Relaxed crystal structures

La4Pb3 (I-43d), relaxed in PBEsol:
{"group": "I-43d", "cell": {"a": 9.767}, "sites": [["La", "16c", 0.0708, 0.0708, 0.0708], ["Pb", "12a", 0.375, 0, 0.25]]}

Sc5Sn (Cmmm), relaxed in r2SCAN:
{"group": "Cmmm", "cell": {"a": 4.477, "b": 14.162, "c": 4.481}, "sites": [["Sc", "2a", 0, 0, 0], ["Sc", "4i", 0, 0.3328, 0], ["Sc", "4j", 0, 0.1602, 0.5], ["Sn", "2c", 0.5, 0, 0.5]]}

Sc5Sn (Cmcm), relaxed in r2SCAN:
{"group": "Cmcm", "cell": {"a": 19.638, "b": 11.072, "c": 5.2}, "sites": [["Sc", "4c", 0, 0.1535, 0.25], ["Sc", "4c", 0, 0.6659, 0.25], ["Sc", "8g", 0.1701, 0.1691, 0.25], ["Sc", "8g", 0.0847, 0.411, 0.25], ["Sc", "8g", 0.2465, 0.4176, 0.25], ["Sc", "8g", 0.4128, 0.4128, 0.25], ["Sn", "8g", 0.3324, 0.1657, 0.25]]}
